Relaxed surfaces of Zn2Ta2O7 (C2/m)

Miller indices refer to the conventional cell with roughly a = 6.8 Å, b = 8.7 Å, c = 5.4 Å, beta = 104.3°. A slab's termination, or an adsorbate's site, needn't be the most stable one. Unless it was free, the lattice is the bulk crystal's, which may come from another functional.

A (021) slab (21 O, 6 Ta and 6 Zn atoms), relaxed in r2SCAN with the first 13 atoms held:
33
Lattice="6.729 0 0 2.062 6.6915 0 0 0 25.772" pbc="T T F"
O 1.161 1.809 9.482
O 7.63 4.882 10.506
O 3.33 1.089 10.889
Zn 5.426 5.69 11.212
Ta 1.161 1.588 11.299
O 4.266 4.145 11.402
O 6.078 1.996 11.635
O 3.223 6.539 11.868
Ta 4.266 2.404 11.971
Zn 2.062 4.994 12.058
O 2.096 2.903 12.381
O 6.587 5.801 12.765
O 4.266 2.183 13.788
O 4.479 4.893 6.206
O 6.591 3.793 7.798
Ta 4.544 4.394 7.856
O 5.608 0.172 8.172
Zn 6.333 1.909 8.289
O 4.367 2.501 8.261
O 2.693 4.657 8.365
Ta 7.671 5.094 8.691
Zn 3.487 0.975 8.823
O 5.349 5.774 9.04
O 2.14 4.91 14.23
Zn 1.941 3.016 14.448
Ta 6.547 5.588 14.579
O 4.796 6.025 14.906
O 1.06 1.49 15.008
Zn 5.823 2.082 14.981
O 6.549 3.819 15.098
Ta 2.945 6.289 15.415
O 5.564 0.197 15.473
O 3.01 5.791 17.065

A (021) slab with H2O added as an adsorbate (2 H, 22 O, 6 Ta and 6 Zn atoms), relaxed in r2SCAN with the first 10 atoms held:
36
Lattice="6.729 0 0 2.062 6.6915 0 0 0 25.772" pbc="T T F"
O 4.479 4.893 6.207
O 6.591 3.793 7.798
Ta 4.544 4.394 7.856
O 5.608 0.172 8.172
Zn 6.333 1.909 8.289
O 4.367 2.501 8.262
O 2.693 4.657 8.365
Ta 7.671 5.094 8.692
Zn 3.487 0.975 8.824
O 5.349 5.774 9.04
O 1.241 1.624 9.395
O 7.553 4.878 10.51
O 3.385 1.105 10.973
Zn 5.601 5.654 11.132
Ta 1.2 1.587 11.258
O 4.284 4.214 11.269
O 6.096 2.094 11.584
Ta 4.27 2.539 11.963
O 3.126 6.617 11.983
Zn 1.938 5.044 12.147
O 2.139 2.935 12.297
O 6.718 5.65 12.761
O 4.3 2.553 13.841
O 2.154 5.031 14.264
Zn 2.43 3.062 14.606
Ta 6.582 5.747 14.602
O 4.849 6.429 14.624
O 1.041 1.779 14.959
Zn 5.868 2.391 15.053
Ta 3 6.535 15.207
O 5.625 0.414 15.387
O 6.375 4.167 15.476
O 3.271 3.293 16.522
H 3.294 4.257 16.792
O 3.216 5.949 16.847
H 2.738 2.831 17.18

A (021) slab with H2O added as an adsorbate (2 H, 22 O, 6 Ta and 6 Zn atoms), relaxed in r2SCAN with the first 10 atoms held:
36
Lattice="6.729 0 0 2.062 6.6915 0 0 0 25.772" pbc="T T F"
O 4.479 4.893 6.207
O 6.591 3.793 7.798
Ta 4.544 4.394 7.856
O 5.608 0.172 8.172
Zn 6.333 1.909 8.289
O 4.367 2.501 8.262
O 2.693 4.657 8.365
Ta 7.671 5.094 8.692
Zn 3.487 0.975 8.824
O 5.349 5.774 9.04
O 1.239 1.765 9.353
O 7.569 4.895 10.541
O 3.407 1.194 10.817
Zn 5.472 5.604 11.124
Ta 1.298 1.497 11.182
O 4.459 3.956 11.473
O 3.434 6.391 11.499
O 6.211 1.8 11.733
Zn 2.303 4.847 11.884
Ta 4.386 2.24 12.087
O 2.182 2.799 12.349
O 6.385 6.242 12.728
O 2.059 5.284 13.805
O 4.233 2.222 13.95
Zn 2.098 2.871 14.432
Ta 6.708 5.55 14.396
O 1.111 1.174 14.625
O 6.78 3.688 14.61
Zn 5.971 1.922 14.779
O 4.904 5.745 15.071
Ta 3.068 6.081 15.29
O 5.588 0.046 15.55
O 2.697 4.054 15.873
H 3.003 3.746 16.728
O 3.086 6.425 17.183
H 2.265 6.459 17.678

A (021) slab with NH3 added as an adsorbate (3 H, 1 N, 21 O, 6 Ta and 6 Zn atoms), relaxed in r2SCAN with the first 10 atoms held:
37
Lattice="6.729 0 0 2.062 6.6915 0 0 0 25.772" pbc="T T F"
O 4.479 4.893 6.207
O 6.591 3.793 7.798
Ta 4.544 4.394 7.856
O 5.608 0.172 8.172
Zn 6.333 1.909 8.289
O 4.367 2.501 8.262
O 2.693 4.657 8.365
Ta 7.671 5.094 8.692
Zn 3.487 0.975 8.824
O 5.349 5.774 9.04
O 1.25 1.78 9.35
O 7.573 4.89 10.538
O 3.403 1.188 10.819
Zn 5.436 5.625 11.107
Ta 1.275 1.521 11.184
O 4.378 3.999 11.471
O 3.405 6.419 11.487
O 6.179 1.86 11.679
Zn 2.294 4.853 11.892
Ta 4.354 2.275 12.064
O 2.176 2.79 12.37
O 6.338 6.167 12.733
O 2.017 5.311 13.799
O 4.262 2.209 13.932
Ta 6.702 5.524 14.406
O 1.093 1.162 14.531
Zn 2.182 2.8 14.499
O 6.787 3.682 14.711
Zn 5.989 1.91 14.772
O 4.87 5.705 15.078
Ta 3.056 6.095 15.268
O 5.555 0.043 15.565
N 2.748 3.943 15.993
H 3.606 3.633 16.442
H 2.046 3.878 16.726
O 3.059 6.567 17.137
H 0.156 0.008 17.583

A (021) slab with NH3 added as an adsorbate (3 H, 1 N, 21 O, 6 Ta and 6 Zn atoms), relaxed in r2SCAN with the first 10 atoms held:
37
Lattice="6.729 0 0 2.062 6.6915 0 0 0 25.772" pbc="T T F"
O 4.479 4.893 6.207
O 6.591 3.793 7.798
Ta 4.544 4.394 7.856
O 5.608 0.172 8.172
Zn 6.333 1.909 8.289
O 4.367 2.501 8.262
O 2.693 4.657 8.365
Ta 7.671 5.094 8.692
Zn 3.487 0.975 8.824
O 5.349 5.774 9.04
O 1.155 1.589 9.541
O 7.545 4.957 10.51
O 3.431 1.015 11.019
O 4.496 4.073 11.117
Zn 5.63 5.643 11.17
Ta 1.203 1.487 11.385
O 6.114 1.901 11.777
Ta 4.276 2.502 11.959
O 3.26 6.435 12.011
O 2.225 2.975 12.145
Zn 1.943 4.992 12.138
O 6.766 5.422 12.841
O 4.279 2.637 13.849
O 1.068 1.7 14.336
O 2.186 4.965 14.455
Zn 2.481 3.023 14.716
Ta 6.72 5.587 14.672
O 4.956 6.237 14.711
Zn 5.958 2.338 14.823
Ta 3.102 6.61 15.106
O 5.662 0.415 15.29
O 6.521 3.993 15.586
N 2.739 2.709 16.739
O 1.242 0.046 16.84
H 2.257 1.839 17.006
H 3.7 2.636 17.061
H 2.312 3.473 17.256

A (021) slab with NH3 added as an adsorbate (3 H, 1 N, 21 O, 6 Ta and 6 Zn atoms), relaxed in r2SCAN with the first 10 atoms held:
37
Lattice="6.729 0 0 2.062 6.6915 0 0 0 25.772" pbc="T T F"
O 4.479 4.893 6.207
O 6.591 3.793 7.798
Ta 4.544 4.394 7.856
O 5.608 0.172 8.172
Zn 6.333 1.909 8.289
O 4.367 2.501 8.262
O 2.693 4.657 8.365
Ta 7.671 5.094 8.692
Zn 3.487 0.975 8.824
O 5.349 5.774 9.04
O 1.305 1.667 9.248
O 7.586 4.809 10.521
O 3.345 1.23 10.876
Ta 1.228 1.646 11.117
Zn 5.581 5.627 11.098
O 6.12 2.157 11.421
O 4.277 4.23 11.558
O 3.143 6.671 11.772
Ta 4.334 2.432 12.029
Zn 2.213 4.998 12
O 2.091 2.887 12.361
O 6.737 6.214 12.552
O 4.343 2.18 13.835
O 2.15 5.056 14.081
Zn 1.601 3.141 14.287
Ta 6.509 5.851 14.332
O 6.476 4.026 14.639
O 4.734 6.311 14.623
O 0.918 1.67 15.277
Zn 5.663 2.311 15.305
Ta 2.91 6.397 15.302
O 5.539 0.186 15.499
N 4.587 2.914 16.942
H 4.175 3.855 16.871
O 3.177 5.63 16.856
H 3.815 2.269 17.082
H 5.128 2.901 17.8

A (021) slab with NH3 added as an adsorbate (3 H, 1 N, 21 O, 6 Ta and 6 Zn atoms), relaxed in r2SCAN with the first 10 atoms held:
37
Lattice="6.729 0 0 2.062 6.6915 0 0 0 25.772" pbc="T T F"
O 4.479 4.893 6.207
O 6.591 3.793 7.798
Ta 4.544 4.394 7.856
O 5.608 0.172 8.172
Zn 6.333 1.909 8.289
O 4.367 2.501 8.262
O 2.693 4.657 8.365
Ta 7.671 5.094 8.692
Zn 3.487 0.975 8.824
O 5.349 5.774 9.04
O 1.152 1.584 9.538
O 7.55 4.968 10.512
O 3.427 1.012 11.032
O 4.497 4.078 11.117
Zn 5.646 5.643 11.176
Ta 1.2 1.484 11.383
O 6.113 1.913 11.785
Ta 4.276 2.509 11.967
O 3.222 6.444 12.033
Zn 1.932 4.983 12.15
O 2.22 2.968 12.153
O 6.756 5.386 12.851
O 4.286 2.66 13.857
O 1.077 1.721 14.392
O 2.181 4.971 14.469
Zn 2.498 3.037 14.736
Ta 6.708 5.598 14.681
O 4.954 6.265 14.709
Zn 5.959 2.365 14.84
Ta 3.095 6.615 15.125
O 5.661 0.428 15.278
O 6.493 4.023 15.625
N 2.707 2.783 16.774
O 1.231 0.003 16.86
H 2.325 1.873 17.047
H 3.642 2.865 17.161
H 2.139 3.497 17.222

A (021) slab (42 O, 12 Ta and 12 Zn atoms), relaxed in r2SCAN with the first 22 atoms held:
66
Lattice="6.729 0 0 2.062 6.6915 0 0 0 35.6203" pbc="T T F"
O 4.266 2.183 15.039
O 2.028 5.081 15.423
Zn 2.062 2.99 15.746
Ta 6.587 5.58 15.833
O 0.901 1.445 15.936
O 4.775 5.988 16.169
O 6.587 3.839 16.402
Ta 2.963 6.396 16.504
Zn 5.426 2.294 16.592
O 5.461 0.204 16.915
O 3.223 3.102 17.298
O 2.963 6.175 18.322
O 5.392 2.381 18.705
Zn 5.426 0.291 19.028
Ta 3.223 2.88 19.116
O 6.328 5.437 19.219
O 1.411 3.289 19.452
O 3.223 1.14 19.684
Ta 6.328 3.697 19.787
Zn 4.124 6.286 19.875
O 4.158 4.196 20.198
O 6.587 0.402 20.581
O 4.26 4.541 7.567
O 6.537 3.612 9.11
O 7.862 6.587 9.073
Ta 4.482 4.174 9.232
Zn 6.291 1.665 9.496
O 4.391 2.256 9.672
O 2.642 4.32 9.869
Ta 7.64 4.976 9.884
Zn 3.112 0.959 10.105
O 5.333 5.712 10.186
O 1.202 1.47 10.636
O 7.467 5.021 11.738
O 3.271 1.049 12.242
Zn 5.566 5.599 12.348
Ta 1.148 1.514 12.529
O 6.047 2.026 12.716
O 4.273 4.162 12.653
Ta 4.248 2.418 13.22
O 3.076 6.557 13.239
Zn 1.922 4.994 13.307
O 2.045 2.907 13.58
O 6.602 5.787 14.021
O 6.313 3.489 21.6
O 4.141 6.37 22.04
Zn 4.264 4.283 22.314
Ta 6.605 0.167 22.401
O 3.11 2.719 22.382
O 4.806 0.559 22.905
O 1.913 5.114 22.967
Ta 2.976 1.072 23.091
Zn 7.349 3.678 23.273
O 0.853 1.536 23.379
O 5.448 4.255 23.882
O 2.922 1.115 24.984
O 7.582 3.564 25.434
Zn 1.012 1.627 25.515
Ta 5.275 4.301 25.737
O 3.544 4.957 25.751
O 6.462 0.329 25.949
Zn 4.562 0.92 26.125
Ta 1.704 5.103 26.389
O 5.053 2.689 26.547
O 6.378 5.665 26.51
O 1.925 4.735 28.054

A (021) slab with CO added as an adsorbate (1 C, 22 O, 6 Ta and 6 Zn atoms), relaxed in r2SCAN with the first 10 atoms held:
35
Lattice="6.729 0 0 2.062 6.6915 0 0 0 25.772" pbc="T T F"
O 4.479 4.893 6.207
O 6.591 3.793 7.798
Ta 4.544 4.394 7.856
O 5.608 0.172 8.172
Zn 6.333 1.909 8.289
O 4.367 2.501 8.262
O 2.693 4.657 8.365
Ta 7.671 5.094 8.692
Zn 3.487 0.975 8.824
O 5.349 5.774 9.04
O 1.201 1.611 9.458
O 7.554 4.915 10.512
O 3.417 1.056 10.995
Zn 5.614 5.643 11.15
O 4.418 4.105 11.176
Ta 1.21 1.517 11.31
O 6.122 1.972 11.729
Ta 4.285 2.503 11.981
O 3.19 6.502 11.969
Zn 1.909 5.012 12.171
O 2.184 2.925 12.252
O 6.706 5.524 12.807
O 4.29 2.608 13.875
O 2.155 4.981 14.316
Zn 2.453 3.053 14.62
Ta 6.612 5.679 14.648
O 4.887 6.369 14.678
O 1.07 1.746 14.774
Zn 5.934 2.367 14.959
Ta 3.023 6.522 15.214
O 5.64 0.41 15.339
O 6.404 4.106 15.556
C 2.889 3.208 16.813
O 3.196 6.127 16.892
O 2.865 3.113 17.928

A (021) slab with CO added as an adsorbate (1 C, 22 O, 6 Ta and 6 Zn atoms), relaxed in r2SCAN with the first 10 atoms held:
35
Lattice="6.729 0 0 2.062 6.6915 0 0 0 25.772" pbc="T T F"
O 4.479 4.893 6.207
O 6.591 3.793 7.798
Ta 4.544 4.394 7.856
O 5.608 0.172 8.172
Zn 6.333 1.909 8.289
O 4.367 2.501 8.262
O 2.693 4.657 8.365
Ta 7.671 5.094 8.692
Zn 3.487 0.975 8.824
O 5.349 5.774 9.04
O 1.278 1.676 9.264
O 7.592 4.852 10.536
O 3.369 1.253 10.827
Ta 1.273 1.57 11.124
Zn 5.564 5.6 11.104
O 4.372 4.099 11.528
O 6.181 2.011 11.576
O 3.309 6.544 11.701
Zn 2.313 4.909 11.951
Ta 4.371 2.33 12.077
O 2.123 2.853 12.323
O 6.632 6.362 12.555
O 4.215 2.256 13.917
O 2.144 5.047 14.026
Zn 1.75 3.094 14.281
Ta 6.552 5.787 14.3
O 6.538 3.938 14.496
O 4.787 6.165 14.72
O 0.967 1.624 15.198
Zn 5.742 2.253 15.16
Ta 2.937 6.359 15.291
O 5.55 0.186 15.423
O 3.051 5.663 16.877
C 4.984 2.759 17.1
O 4.613 2.932 18.14
